Relaxed structures from a DFT study of the reaction BH3* + F* → BH2* + HF* on Mo(110) precovered with 10.7 F per nm²

They can include metastable forms and reference structures, such as a clean host or a free molecule. Learned potentials proposed many of the starting structures, and made any amorphous part.

A slab (F12Mo64), relaxed in rev-vdW-DF2 with the first 32 atoms held:
76
Lattice="10.9074 0 0 -3.6358 10.2836 0 0 0 22.5" pbc="T T F"
Mo 0 0 6
Mo 2.727 0 6
Mo 5.454 0 6
Mo 8.181 0 6
Mo -0.909 2.571 6
Mo 1.818 2.571 6
Mo 4.545 2.571 6
Mo 7.272 2.571 6
Mo -1.818 5.142 6
Mo 0.909 5.142 6
Mo 3.636 5.142 6
Mo 6.363 5.142 6
Mo -2.727 7.713 6
Mo 0 7.713 6
Mo 2.727 7.713 6
Mo 5.454 7.713 6
Mo 0.909 1.285 8.226
Mo 3.636 1.285 8.226
Mo 6.363 1.285 8.226
Mo 9.089 1.285 8.226
Mo 0 3.856 8.226
Mo 2.727 3.856 8.226
Mo 5.454 3.856 8.226
Mo 8.181 3.856 8.226
Mo -0.909 6.427 8.226
Mo 1.818 6.427 8.226
Mo 4.545 6.427 8.226
Mo 7.272 6.427 8.226
Mo -1.818 8.998 8.226
Mo 0.909 8.998 8.226
Mo 3.636 8.998 8.226
Mo 6.363 8.998 8.226
Mo 2.708 0.001 10.445
Mo 1.801 2.57 10.438
Mo 0.892 5.143 10.419
Mo 6.375 5.131 10.417
Mo -0.01 7.708 10.431
Mo 4.552 10.271 10.402
Mo 7.272 2.535 10.455
Mo -0.892 2.571 10.503
Mo 4.561 2.559 10.489
Mo 3.648 5.131 10.462
Mo -2.692 7.692 10.543
Mo 2.72 7.709 10.467
Mo 5.475 7.698 10.457
Mo -3.605 10.261 10.493
Mo 1.817 10.269 10.48
Mo -1.808 5.127 10.567
Mo 9.124 1.228 12.611
Mo 3.636 1.346 12.563
Mo 5.534 3.765 12.645
Mo 8.083 3.894 12.642
Mo 2.663 3.954 12.566
Mo 4.691 6.265 12.6
Mo 1.816 6.524 12.596
Mo 3.765 8.973 12.608
Mo 6.246 9.044 12.604
Mo 0.891 9.083 12.6
Mo 0.989 1.247 12.743
Mo 6.55 1.181 12.679
Mo 7.14 6.369 12.709
Mo -0.693 6.461 12.749
Mo 0.176 3.852 12.762
Mo -1.668 9.013 12.764
F 4.842 0.409 14.05
F 3.839 3.004 14.028
F 2.211 8.204 14.042
F 9.19 2.769 14.06
F 3.104 5.677 14.064
F 7.321 8.038 14.075
F 6.414 2.63 14.235
F 8.023 5.299 14.247
F 0.801 2.56 14.337
F -0.237 5.129 14.333
F -1.074 7.717 14.344
F 1.526 0.004 14.351
